Relaxed structures from a DFT study of Pb substituting for Al at the Σ5 (210)[001] symmetric tilt grain boundary in fcc Al; one Pb atom per 0.18 nm² of boundary, pulled along its normal at 0 K with the lateral lattice held, 32-site bicrystal 4.0 Å across at its narrowest with boundaries 15 Å apart

They can include metastable forms, forms that only their symmetry keeps from distorting, and reference structures, such as a clean host or a free molecule. Many lattices were held, and may come from another functional. Learned potentials proposed many of the starting structures, and made any amorphous part.

A periodic cell (30 Al and 2 Pb atoms), relaxed in r2SCAN with the lattice held, which leaves a compressive stress of 6.6 GPa along z:
32
Lattice="3.9887 0 0 -1.9943 4.4595 0 0 0 29.5203" pbc="T T T"
Pb 1.989 1.056 0.007
Al 1.99 3.678 1.389
Al -0.003 1.888 2.23
Al 1.991 0.071 3.078
Al 1.992 2.723 3.952
Al -0.002 0.933 4.805
Al -0.002 3.6 5.663
Al 1.992 1.802 6.521
Al 3.987 0.002 7.387
Al -0.001 2.661 8.253
Al 1.993 0.863 9.112
Al 1.993 3.53 9.97
Al -0.001 1.74 10.823
Al 0 4.392 11.697
Al 1.994 2.575 12.545
Al 0.001 0.784 13.386
Pb 0.001 3.406 14.767
Al 0 0.784 16.149
Al 1.993 2.575 16.99
Al -0.001 4.392 17.838
Al -0.002 1.74 18.712
Al 1.993 3.529 19.565
Al 1.992 0.863 20.423
Al -0.002 2.661 21.281
Al 3.987 0.002 22.147
Al 1.992 1.802 23.013
Al -0.002 3.6 23.872
Al -0.003 0.934 24.73
Al 1.992 2.724 25.583
Al 1.991 0.071 26.457
Al -0.004 1.888 27.305
Al 1.989 3.679 28.146

A periodic cell (30 Al and 2 Pb atoms), relaxed in r2SCAN with the lattice held, which leaves a compressive stress of 2.7 GPa along z:
32
Lattice="3.9887 0 0 -1.9943 4.4595 0 0 0 30.4059" pbc="T T T"
Pb 1.991 1.01 0.006
Al 1.99 3.629 1.452
Al -0.003 1.833 2.331
Al 1.991 0.029 3.196
Al 1.992 2.695 4.087
Al -0.002 0.914 4.968
Al -0.002 3.585 5.841
Al 1.993 1.795 6.718
Al 1.992 4.458 7.608
Al -0.002 2.662 8.498
Al 1.992 0.872 9.376
Al 1.993 3.543 10.248
Al -0.001 1.762 11.13
Al -0.001 4.428 12.02
Al 1.994 2.624 12.886
Al 0.001 0.828 13.764
Pb 0.002 3.447 15.21
Al 0.001 0.828 16.656
Al 1.995 2.623 17.534
Al 0 4.427 18.399
Al -0.001 1.761 19.29
Al 1.993 3.542 20.172
Al 1.993 0.872 21.044
Al -0.002 2.661 21.922
Al 1.993 4.458 22.811
Al 1.993 1.794 23.701
Al -0.001 3.584 24.579
Al -0.002 0.913 25.451
Al 1.993 2.694 26.332
Al 1.992 0.029 27.223
Al -0.003 1.833 28.088
Al 1.99 3.629 28.967

A periodic cell (30 Al and 2 Pb atoms), relaxed in r2SCAN with the lattice held, which leaves a tensile stress of 0.6 GPa along z:
32
Lattice="3.9887 0 0 -1.9943 4.4595 0 0 0 31.2915" pbc="T T T"
Pb 1.994 1.001 0.005
Al 1.992 3.613 1.549
Al -0.001 1.813 2.447
Al 1.994 0.018 3.332
Al 1.995 2.692 4.237
Al 0 0.915 5.141
Al 0 3.589 6.025
Al 1.994 1.8 6.919
Al 0 0.006 7.828
Al -0.001 2.671 8.737
Al 1.993 0.882 9.631
Al 1.993 3.556 10.515
Al -0.001 1.78 11.419
Al 0 4.453 12.324
Al 1.995 2.658 13.208
Al 0.001 0.859 14.108
Pb 0 3.472 15.65
Al 0.001 0.86 17.193
Al 1.996 2.66 18.092
Al 0 4.455 18.977
Al -0.001 1.781 19.882
Al 1.993 3.558 20.786
Al 1.993 0.883 21.67
Al -0.001 2.671 22.564
Al -0.001 0.006 23.473
Al 1.994 1.8 24.381
Al 0 3.589 25.275
Al 0 0.915 26.16
Al 1.994 2.692 27.063
Al 1.994 0.018 27.969
Al -0.002 1.813 28.853
Al 1.992 3.613 29.752

A periodic cell (30 Al and 2 Pb atoms), relaxed in r2SCAN with the lattice held, which leaves a tensile stress of 2.6 GPa along z:
32
Lattice="3.9887 0 0 -1.9943 4.4595 0 0 0 32.1771" pbc="T T T"
Pb 1.994 1.076 0.002
Al 1.991 3.634 1.711
Al -0.003 1.822 2.586
Al 1.993 0.032 3.498
Al 1.994 2.704 4.411
Al 0 0.93 5.326
Al 0 3.6 6.219
Al 1.995 1.806 7.123
Al 0.001 0.008 8.045
Al 0.002 2.669 8.966
Al 1.997 0.876 9.87
Al 1.996 3.546 10.763
Al 0.003 1.772 11.678
Al 0.003 4.444 12.59
Al 2 2.654 13.504
Al 0.005 0.842 14.376
Pb 0.004 3.395 16.091
Al 0.006 0.842 17.806
Al 2 2.654 18.678
Al 0.004 4.444 19.591
Al 0.003 1.772 20.504
Al 1.997 3.546 21.419
Al 1.997 0.876 22.312
Al 0.003 2.669 23.216
Al 0.002 0.008 24.138
Al 1.996 1.806 25.059
Al 0.001 3.599 25.962
Al 0.001 0.929 26.856
Al 1.995 2.704 27.771
Al 1.994 0.032 28.684
Al -0.002 1.822 29.596
Al 1.992 3.634 30.471

A periodic cell (30 Al and 2 Pb atoms), relaxed in r2SCAN with the lattice held, which leaves a tensile stress of 3.3 GPa along z:
32
Lattice="3.9887 0 0 -1.9943 4.4595 0 0 0 33.0627" pbc="T T T"
Pb 2.002 1.332 -0.002
Al 1.997 3.656 1.936
Al 0.002 1.823 2.742
Al 1.997 0.033 3.701
Al 1.998 2.699 4.604
Al 0.004 0.935 5.526
Al 0.003 3.598 6.424
Al 1.997 1.804 7.334
Al 0.004 0.004 8.26
Al 0.005 2.663 9.186
Al 1.999 0.869 10.095
Al 1.999 3.533 10.994
Al 0.005 1.77 11.916
Al 0.006 4.435 12.818
Al 2.002 2.645 13.779
Al 0.006 0.81 14.582
Pb 0.004 3.121 16.53
Al 0.009 0.814 18.481
Al 2.004 2.649 19.283
Al 0.009 4.439 20.243
Al 0.007 1.774 21.146
Al 2.001 3.537 22.068
Al 2.001 0.873 22.966
Al 0.006 2.668 23.876
Al 0.005 0.009 24.801
Al 1.998 1.809 25.728
Al 0.004 3.603 26.637
Al 0.004 0.939 27.535
Al 1.998 2.703 28.457
Al 1.996 0.037 29.361
Al 0.001 1.826 30.319
Al 1.996 3.66 31.125

A periodic cell (30 Al and 2 Pb atoms), relaxed in r2SCAN with the lattice held, which leaves a tensile stress of 4.5 GPa along z:
32
Lattice="3.9887 0 0 -1.9943 4.4595 0 0 0 33.9483" pbc="T T T"
Al 1.985 3.632 2.117
Al -0.011 1.792 2.911
Al 1.984 0.006 3.897
Al 1.985 2.672 4.794
Al -0.009 0.917 5.73
Al -0.009 3.58 6.636
Al 1.985 1.789 7.554
Al 1.986 4.448 8.487
Al -0.007 2.648 9.421
Al 1.987 0.856 10.34
Al 1.986 3.52 11.244
Al -0.008 1.763 12.179
Al -0.007 4.43 13.079
Al 1.988 2.644 14.062
Al -0.008 0.804 14.86
Pb 0.004 2.982 16.947
Al 0.017 0.843 19.082
Al 2.013 2.682 19.876
Al 2.012 0.008 20.861
Al 0.017 1.8 21.76
Al 2.011 3.555 22.694
Al 2.011 0.891 23.601
Al 0.017 2.681 24.518
Al 0.016 0.021 25.452
Al 2.009 1.821 26.386
Al 0.015 3.612 27.304
Al 0.015 0.948 28.209
Al 2.009 2.703 29.144
Al 2.009 0.036 30.043
Al 0.013 1.822 31.027
Al 2.01 3.661 31.824
Pb 2.006 1.499 33.93

A periodic cell (30 Al and 2 Pb atoms), relaxed in r2SCAN with the lattice held, which leaves a tensile stress of 3.7 GPa along z:
32
Lattice="3.9887 0 0 -1.9943 4.4595 0 0 0 34.8339" pbc="T T T"
Pb 2.01 2.213 0.721
Al 0.014 0.333 2.266
Al 0.015 2.977 3.169
Al 2.01 1.182 4.068
Al 2.009 3.859 4.997
Al 0.016 2.073 5.92
Al 2.01 0.279 6.804
Al 2.011 2.935 7.73
Al 0.017 1.137 8.653
Al 0.018 3.793 9.591
Al 2.012 2.005 10.489
Al 0.017 0.214 11.409
Al 0.016 2.92 12.334
Al 2.012 1.135 13.235
Al 2.012 3.821 14.182
Al 0.017 2.009 15.023
Pb 0 2.248 18.137
Al 1.991 4.13 19.684
Al 1.99 1.487 20.585
Al -0.006 3.282 21.487
Al -0.005 0.606 22.415
Al 1.988 2.391 23.337
Al -0.006 4.185 24.221
Al -0.007 1.529 25.147
Al 1.987 3.327 26.07
Al 1.986 0.671 27.008
Al -0.008 2.46 27.906
Al 1.986 4.25 28.826
Al 1.987 1.545 29.751
Al -0.009 3.329 30.652
Al -0.009 0.642 31.598
Al 1.986 2.454 32.44

A periodic cell (30 Al and 2 Pb atoms), relaxed in r2SCAN with the lattice held, which leaves a tensile stress of 5.0 GPa along z:
32
Lattice="3.9887 0 0 -1.9943 4.4595 0 0 0 34.3911" pbc="T T T"
Al 1.989 3.639 2.192
Al -0.007 1.8 2.996
Al 1.987 0.018 3.983
Al 1.988 2.687 4.883
Al -0.006 0.935 5.824
Al -0.006 3.602 6.732
Al 1.987 1.813 7.654
Al -0.006 0.016 8.591
Al -0.005 2.678 9.529
Al 1.989 0.889 10.449
Al 1.989 3.556 11.359
Al -0.005 1.804 12.3
Al 1.99 0.015 13.198
Al 1.99 2.691 14.186
Al -0.006 0.853 14.989
Pb -0.013 2.907 17.214
Al 0.007 0.815 19.391
Al 2.003 2.657 20.191
Al 0.009 4.442 21.181
Al 0.008 1.775 22.08
Al 2.001 3.529 23.022
Al 2.001 0.865 23.929
Al 0.008 2.655 24.853
Al -1.988 4.454 25.788
Al 1.999 1.795 26.726
Al 0.006 3.586 27.648
Al 0.006 0.921 28.556
Al 2 2.676 29.498
Al 1.999 0.008 30.397
Al 0.004 1.794 31.385
Al 2.001 3.636 32.187
Pb 2.013 1.562 34.381

A periodic cell (30 Al and 2 Pb atoms), relaxed in r2SCAN with the lattice held, which leaves a tensile stress of 5.2 GPa along z:
32
Lattice="3.9887 0 0 -1.9943 4.4595 0 0 0 34.6125" pbc="T T T"
Al 1.99 3.627 2.229
Al -0.007 1.788 3.037
Al 1.988 0.007 4.026
Al 1.989 2.678 4.926
Al -0.005 0.927 5.869
Al -0.005 3.593 6.781
Al 1.989 1.806 7.704
Al 3.984 0.009 8.642
Al -0.003 2.671 9.581
Al 1.991 0.884 10.505
Al 1.99 3.551 11.415
Al -0.004 1.8 12.36
Al 1.99 0.01 13.26
Al 1.992 2.688 14.249
Al -0.006 0.849 15.056
Pb 0.018 2.871 17.317
Al 0.003 0.832 19.548
Al 1.999 2.673 20.35
Al 0.004 4.458 21.344
Al 0.004 1.79 22.242
Al 1.999 3.543 23.188
Al 1.999 0.879 24.097
Al 0.006 2.668 25.021
Al 0.004 0.008 25.961
Al 1.997 1.807 26.899
Al 0.003 3.597 27.823
Al 0.005 0.933 28.733
Al 1.999 2.686 29.678
Al 1.998 0.018 30.577
Al 0.003 1.803 31.57
Al 1.999 3.644 32.373
Pb 1.992 1.589 34.593

A periodic cell (30 Al and 2 Pb atoms), relaxed in PBEsol with the lattice held, which leaves a compressive stress of 5.1 GPa along z:
32
Lattice="4.0162 0 0 -2.0081 4.4903 0 0 0 29.7243" pbc="T T T"
Pb 2.005 1.028 0
Al 2.003 3.678 1.377
Al -0.004 1.883 2.206
Al 2.004 0.059 3.076
Al 2.005 2.729 3.96
Al -0.003 0.931 4.82
Al -0.003 3.617 5.687
Al 2.005 1.808 6.555
Al 2.005 4.488 7.429
Al -0.002 2.678 8.303
Al 2.006 0.868 9.171
Al 2.006 3.555 10.039
Al -0.002 1.756 10.899
Al -0.002 4.426 11.783
Al 2.007 2.602 12.652
Al 0 0.807 13.482
Pb 0.001 3.456 14.86
Al -0.001 0.807 16.239
Al 2.007 2.602 17.068
Al -0.002 4.426 17.938
Al -0.002 1.756 18.822
Al 2.006 3.554 19.682
Al 2.006 0.868 20.549
Al -0.002 2.677 21.417
Al 2.006 4.487 22.291
Al 2.006 1.807 23.166
Al -0.002 3.616 24.034
Al -0.002 0.929 24.901
Al 2.006 2.727 25.761
Al 2.006 0.057 26.646
Al -0.002 1.881 27.515
Al 2.005 3.677 28.344

A periodic cell (30 Al and 2 Pb atoms), relaxed in PBEsol with the lattice held, which leaves a compressive stress of 1.7 GPa along z:
32
Lattice="4.0162 0 0 -2.0081 4.4903 0 0 0 30.616" pbc="T T T"
Pb 1.998 0.984 0
Al 1.997 3.632 1.434
Al -0.01 1.833 2.306
Al 1.999 0.023 3.189
Al 1.999 2.706 4.093
Al -0.009 0.916 4.983
Al -0.009 3.607 5.865
Al 2 1.805 6.754
Al 1.999 4.489 7.653
Al -0.009 2.683 8.551
Al 1.999 0.881 9.44
Al 2 3.572 10.322
Al -0.008 1.781 11.212
Al -0.007 4.465 12.116
Al 2.002 2.655 13
Al -0.005 0.857 13.872
Pb -0.004 3.505 15.307
Al -0.007 0.856 16.742
Al 2.001 2.654 17.613
Al -0.009 4.465 18.497
Al -0.01 1.781 19.401
Al 1.999 3.572 20.291
Al 1.998 0.881 21.173
Al -0.01 2.683 22.062
Al 1.998 4.489 22.961
Al 1.998 1.805 23.859
Al -0.01 3.607 24.748
Al -0.01 0.916 25.63
Al 1.998 2.706 26.52
Al 1.997 0.022 27.424
Al -0.011 1.833 28.308
Al 1.996 3.632 29.179

A periodic cell (30 Al and 2 Pb atoms), relaxed in PBEsol with the lattice held, which leaves a tensile stress of 1.4 GPa along z:
32
Lattice="4.0162 0 0 -2.0081 4.4903 0 0 0 31.5077" pbc="T T T"
Pb 1.993 0.953 0.002
Al 1.993 3.601 1.513
Al -0.015 1.8 2.417
Al -0.013 4.489 3.315
Al 1.996 2.692 4.239
Al -0.012 0.905 5.153
Al -0.011 3.601 6.05
Al 1.997 1.801 6.958
Al 1.997 4.488 7.878
Al -0.011 2.684 8.798
Al 1.997 0.884 9.706
Al 1.998 3.58 10.603
Al -0.01 1.793 11.517
Al -0.009 4.486 12.441
Al 2.001 2.685 13.34
Al -0.007 0.883 14.243
Pb -0.008 3.531 15.755
Al -0.007 0.883 17.267
Al 2.001 2.685 18.171
Al -0.009 4.486 19.069
Al -0.011 1.793 19.994
Al 1.998 3.58 20.908
Al 1.997 0.884 21.804
Al -0.011 2.684 22.712
Al 1.997 4.488 23.633
Al 1.997 1.802 24.553
Al -0.011 3.601 25.461
Al -0.011 0.905 26.357
Al 1.996 2.692 27.271
Al -0.013 4.489 28.195
Al -0.015 1.8 29.094
Al 1.993 3.601 29.997

A periodic cell (30 Al and 2 Pb atoms), relaxed in PBEsol with the lattice held, which leaves a tensile stress of 3.7 GPa along z:
32
Lattice="4.0162 0 0 -2.0081 4.4903 0 0 0 32.3994" pbc="T T T"
Al 1.991 3.608 1.623
Al -0.016 1.8 2.534
Al 1.993 0.004 3.454
Al 1.995 2.698 4.39
Al -0.013 0.912 5.324
Al -0.013 3.605 6.234
Al 1.995 1.802 7.157
Al 1.995 4.486 8.095
Al -0.012 2.679 9.033
Al 1.996 0.876 9.956
Al 1.997 3.568 10.865
Al -0.011 1.782 11.8
Al -0.01 4.475 12.736
Al 2 2.679 13.656
Al -0.008 0.871 14.567
Pb -0.01 3.507 16.194
Al -0.007 0.87 17.823
Al 2.001 2.678 18.734
Al -0.01 4.473 19.652
Al -0.01 1.779 20.59
Al 1.997 3.566 21.523
Al 1.998 0.873 22.434
Al -0.011 2.676 23.356
Al 1.996 4.483 24.294
Al 1.995 1.8 25.233
Al -0.013 3.603 26.154
Al -0.013 0.911 27.066
Al 1.994 2.697 27.999
Al 1.994 0.003 28.937
Al -0.017 1.799 29.855
Al 1.992 3.607 30.767
Pb 1.996 0.971 32.394

A periodic cell (30 Al and 2 Pb atoms), relaxed in PBEsol with the lattice held, which leaves a tensile stress of 4.9 GPa along z:
32
Lattice="4.0162 0 0 -2.0081 4.4903 0 0 0 33.2912" pbc="T T T"
Al 1.994 3.625 1.759
Al -0.015 1.806 2.655
Al 1.995 0.013 3.606
Al 1.996 2.705 4.551
Al -0.011 0.92 5.502
Al -0.012 3.61 6.424
Al 1.997 1.805 7.36
Al 1.999 4.486 8.314
Al -0.008 2.677 9.266
Al 2.001 0.872 10.203
Al 2.001 3.561 11.125
Al -0.007 1.776 12.076
Al -0.005 4.469 13.021
Al 2.004 2.676 13.971
Al -0.004 0.856 14.867
Pb -0.014 3.45 16.637
Al -0.003 0.856 18.407
Al 2.006 2.676 19.302
Al -0.004 4.469 20.253
Al -0.005 1.777 21.198
Al 2.002 3.561 22.149
Al 2.002 0.872 23.071
Al -0.006 2.678 24.007
Al 2 4.487 24.96
Al 1.999 1.805 25.914
Al -0.01 3.61 26.85
Al -0.009 0.921 27.772
Al 1.998 2.705 28.723
Al 1.997 0.013 29.668
Al -0.013 1.806 30.618
Al 1.995 3.625 31.514
Pb 2.005 1.029 33.281

A periodic cell (30 Al and 2 Pb atoms), relaxed in PBEsol with the lattice held, which leaves a tensile stress of 5.8 GPa along z:
32
Lattice="4.0162 0 0 -2.0081 4.4903 0 0 0 34.1829" pbc="T T T"
Al 1.996 3.637 1.91
Al -0.013 1.803 2.779
Al 1.996 0.009 3.768
Al 1.998 2.7 4.714
Al -0.009 0.919 5.685
Al -0.009 3.605 6.615
Al 2 1.8 7.566
Al 2.002 4.481 8.531
Al -0.005 2.672 9.496
Al 2.004 0.868 10.447
Al 2.004 3.554 11.377
Al -0.003 1.773 12.349
Al -0.001 4.464 13.295
Al 2.008 2.669 14.283
Al -0.001 0.836 15.154
Pb -0.015 3.323 17.083
Al 0 0.836 19.001
Al 2.009 2.67 19.869
Al 0 4.464 20.857
Al -0.002 1.773 21.804
Al 2.005 3.554 22.776
Al 2.004 0.869 23.705
Al -0.004 2.673 24.657
Al 2.002 4.483 25.622
Al 2 1.801 26.587
Al -0.009 3.605 27.538
Al -0.009 0.92 28.469
Al 1.998 2.701 29.44
Al 1.997 0.01 30.386
Al -0.013 1.803 31.374
Al 1.996 3.638 32.245
Pb 2.008 1.152 34.17

A periodic cell (30 Al and 2 Pb atoms), relaxed in PBEsol with the lattice held, which leaves a tensile stress of 6.4 GPa along z:
32
Lattice="4.0162 0 0 -2.0081 4.4903 0 0 0 35.0746" pbc="T T T"
Al 1.992 3.64 2.111
Al -0.018 1.794 2.939
Al -0.016 4.486 3.968
Al 1.996 2.683 4.906
Al -0.01 0.907 5.895
Al -0.009 3.591 6.832
Al 1.999 1.789 7.794
Al 2.001 4.47 8.765
Al -0.006 2.661 9.739
Al 2.003 0.86 10.701
Al 2.005 3.544 11.635
Al -0.002 1.767 12.627
Al 0.001 4.454 13.565
Al 2.011 2.656 14.592
Al 0.001 0.811 15.427
Pb -0.018 3.118 17.514
Al -0.008 0.821 19.615
Al 2.003 2.666 20.45
Al -0.008 4.464 21.477
Al -0.01 1.778 22.417
Al 1.997 3.555 23.408
Al 1.996 0.872 24.343
Al -0.012 2.675 25.306
Al 1.994 4.484 26.278
Al 1.993 1.804 27.251
Al -0.015 3.607 28.213
Al -0.015 0.925 29.148
Al 1.993 2.703 30.142
Al 1.991 0.017 31.077
Al -0.018 1.819 32.106
Al 1.993 3.667 32.941
Pb 2.006 1.394 35.049

A periodic cell (30 Al and 2 Pb atoms), relaxed in RPBE with the lattice held, which leaves a compressive stress of 5.3 GPa along z:
32
Lattice="4.063 0 0 -2.0315 4.5425 0 0 0 30.0702" pbc="T T T"
Pb 2.025 1.051 0.004
Al 2.026 3.724 1.417
Al -0.005 1.908 2.266
Al 2.026 0.061 3.132
Al 2.027 2.763 4.026
Al -0.005 0.942 4.894
Al -0.005 3.66 5.766
Al 2.026 1.828 6.641
Al 2.027 4.538 7.521
Al -0.004 2.705 8.402
Al 2.027 0.873 9.277
Al 2.027 3.591 10.149
Al -0.005 1.77 11.017
Al -0.004 4.472 11.91
Al 2.028 2.625 12.777
Al -0.003 0.808 13.625
Pb -0.002 3.481 15.039
Al -0.002 0.808 16.452
Al 2.029 2.624 17.301
Al -0.002 4.471 18.167
Al -0.003 1.77 19.061
Al 2.029 3.591 19.929
Al 2.029 0.873 20.801
Al -0.002 2.705 21.676
Al 2.029 4.537 22.556
Al 2.028 1.827 23.437
Al -0.003 3.659 24.312
Al -0.003 0.941 25.184
Al 2.028 2.761 26.052
Al 2.028 0.06 26.946
Al -0.004 1.907 27.812
Al 2.027 3.723 28.66

A periodic cell (30 Al and 2 Pb atoms), relaxed in RPBE with the lattice held, which leaves a compressive stress of 2.2 GPa along z:
32
Lattice="4.063 0 0 -2.0315 4.5425 0 0 0 30.9723" pbc="T T T"
Pb 2.02 1.002 0.003
Al 2.022 3.674 1.485
Al -0.009 1.856 2.369
Al 2.025 0.023 3.251
Al 2.025 2.737 4.164
Al -0.006 0.924 5.061
Al -0.005 3.646 5.947
Al 2.027 1.822 6.843
Al 2.026 4.535 7.747
Al -0.005 2.705 8.651
Al 2.027 0.881 9.547
Al 2.028 3.603 10.433
Al -0.003 1.789 11.329
Al -0.003 4.504 12.242
Al 2.03 2.671 13.125
Al -0.001 0.853 14.008
Pb 0 3.524 15.49
Al -0.002 0.853 16.971
Al 2.029 2.671 17.855
Al -0.004 4.504 18.737
Al -0.004 1.79 19.65
Al 2.027 3.603 20.547
Al 2.026 0.882 21.433
Al -0.006 2.706 22.328
Al 2.026 4.536 23.233
Al 2.026 1.823 24.137
Al -0.006 3.647 25.033
Al -0.007 0.925 25.918
Al 2.024 2.738 26.815
Al 2.024 0.024 27.728
Al -0.009 1.857 28.61
Al 2.022 3.675 29.494

A periodic cell (30 Al and 2 Pb atoms), relaxed in RPBE with the lattice held, which leaves a tensile stress of 0.4 GPa along z:
32
Lattice="4.063 0 0 -2.0315 4.5425 0 0 0 31.8744" pbc="T T T"
Pb 2.03 0.975 -0.001
Al 2.028 3.644 1.584
Al -0.003 1.823 2.485
Al 2.03 0.002 3.383
Al 2.031 2.724 4.316
Al -0.001 0.915 5.234
Al 0 3.641 6.132
Al 2.03 1.818 7.044
Al 2.03 4.532 7.969
Al -0.002 2.703 8.893
Al 2.029 0.879 9.806
Al 2.029 3.605 10.704
Al -0.002 1.795 11.622
Al -0.001 4.518 12.555
Al 2.033 2.697 13.452
Al 0.001 0.876 14.353
Pb 0.001 3.545 15.937
Al 0.001 0.875 17.52
Al 2.033 2.696 18.421
Al -0.001 4.517 19.318
Al -0.002 1.794 20.252
Al 2.03 3.604 21.17
Al 2.03 0.879 22.067
Al -0.001 2.703 22.98
Al 2.03 4.531 23.905
Al 2.031 1.817 24.829
Al -0.001 3.641 25.741
Al -0.001 0.915 26.64
Al 2.031 2.724 27.557
Al 2.03 0.002 28.491
Al -0.004 1.823 29.389
Al 2.028 3.643 30.289

A periodic cell (30 Al and 2 Pb atoms), relaxed in RPBE with the lattice held, which leaves a tensile stress of 2.3 GPa along z:
32
Lattice="4.063 0 0 -2.0315 4.5425 0 0 0 32.7765" pbc="T T T"
Pb 2.031 1.034 0.001
Al 2.026 3.663 1.744
Al -0.006 1.831 2.622
Al 2.028 0.018 3.548
Al 2.029 2.737 4.491
Al -0.003 0.93 5.423
Al -0.003 3.651 6.331
Al 2.028 1.822 7.256
Al 2.029 4.532 8.195
Al -0.002 2.699 9.134
Al 2.03 0.87 10.059
Al 2.029 3.591 10.968
Al -0.002 1.784 11.899
Al -0.001 4.504 12.842
Al 2.033 2.69 13.768
Al 0.001 0.859 14.647
Pb -0.003 3.491 16.388
Al 0.001 0.859 18.129
Al 2.033 2.69 19.009
Al 0 4.503 19.934
Al -0.002 1.784 20.878
Al 2.03 3.591 21.809
Al 2.03 0.87 22.718
Al -0.002 2.699 23.643
Al 2.029 4.532 24.582
Al 2.028 1.821 25.521
Al -0.003 3.65 26.445
Al -0.003 0.93 27.354
Al 2.029 2.737 28.285
Al 2.027 0.018 29.229
Al -0.006 1.831 30.155
Al 2.026 3.663 31.033

A periodic cell (30 Al and 2 Pb atoms), relaxed in RPBE with the lattice held, which leaves a tensile stress of 3.3 GPa along z:
32
Lattice="4.063 0 0 -2.0315 4.5425 0 0 0 33.6786" pbc="T T T"
Al 2.022 3.691 1.924
Al -0.01 1.843 2.764
Al 2.022 0.033 3.729
Al 2.024 2.748 4.671
Al -0.007 0.947 5.615
Al -0.006 3.662 6.532
Al 2.025 1.831 7.467
Al 2.027 4.539 8.417
Al -0.003 2.703 9.366
Al 2.028 0.872 10.302
Al 2.028 3.587 11.219
Al -0.003 1.785 12.162
Al -0.001 4.5 13.105
Al 2.032 2.691 14.069
Al 0 0.842 14.907
Pb -0.011 3.35 16.834
Al -0.003 0.84 18.766
Al 2.03 2.687 19.604
Al -0.003 4.497 20.57
Al -0.005 1.782 21.512
Al 2.026 3.584 22.456
Al 2.026 0.868 23.373
Al -0.005 2.699 24.308
Al 2.025 4.535 25.257
Al 2.023 1.827 26.207
Al -0.008 3.658 27.143
Al -0.008 0.943 28.06
Al 2.024 2.745 29.003
Al 2.021 0.03 29.946
Al -0.01 1.84 30.911
Al 2.022 3.688 31.75
Pb 2.034 1.177 33.673

A periodic cell (30 Al and 2 Pb atoms), relaxed in RPBE with the lattice held, which leaves a tensile stress of 4.1 GPa along z:
32
Lattice="4.063 0 0 -2.0315 4.5425 0 0 0 34.5807" pbc="T T T"
Pb 2.034 1.4 0
Al 2.019 3.696 2.12
Al -0.014 1.833 2.92
Al 2.019 0.022 3.928
Al 2.021 2.733 4.861
Al -0.01 0.942 5.82
Al -0.009 3.654 6.744
Al 2.021 1.826 7.688
Al 2.023 4.534 8.647
Al -0.007 2.7 9.605
Al 2.024 0.872 10.549
Al 2.025 3.585 11.473
Al -0.007 1.792 12.431
Al -0.005 4.504 13.366
Al 2.028 2.693 14.371
Al -0.005 0.831 15.174
Pb -0.016 3.144 17.282
Al -0.005 0.834 19.397
Al 2.028 2.697 20.205
Al -0.005 4.508 21.207
Al -0.006 1.795 22.141
Al 2.025 3.588 23.1
Al 2.024 0.875 24.024
Al -0.006 2.703 24.968
Al 2.023 4.537 25.927
Al 2.022 1.829 26.885
Al -0.009 3.657 27.829
Al -0.009 0.944 28.753
Al 2.023 2.736 29.712
Al 2.021 0.023 30.645
Al -0.012 1.834 31.649
Al 2.021 3.697 32.455

A periodic cell (30 Al and 2 Pb atoms), relaxed in RPBE with the lattice held, which leaves a tensile stress of 4.4 GPa along z:
32
Lattice="4.063 0 0 -2.0315 4.5425 0 0 0 35.0317" pbc="T T T"
Al 2.02 3.669 2.21
Al -0.014 1.803 3.01
Al -0.012 4.536 4.025
Al 2.021 2.706 4.957
Al -0.01 0.917 5.923
Al -0.009 3.63 6.851
Al 2.023 1.805 7.8
Al 2.024 4.513 8.762
Al -0.006 2.68 9.726
Al 2.025 0.854 10.673
Al 2.026 3.567 11.6
Al -0.005 1.777 12.566
Al -0.003 4.49 13.498
Al 2.03 2.678 14.514
Al -0.004 0.811 15.316
Pb -0.013 3.054 17.485
Al -0.013 0.858 19.716
Al 2.021 2.722 20.515
Al -0.013 4.531 21.533
Al -0.015 1.817 22.463
Al 2.016 3.604 23.428
Al 2.016 0.89 24.357
Al -0.015 2.713 25.306
Al 4.047 0.003 26.267
Al 2.014 1.836 27.231
Al -0.017 3.661 28.18
Al -0.018 0.948 29.106
Al 2.013 2.736 30.073
Al 2.011 0.023 31.004
Al -0.022 1.834 32.021
Al 2.011 3.699 32.821
Pb 2.027 1.479 35.016
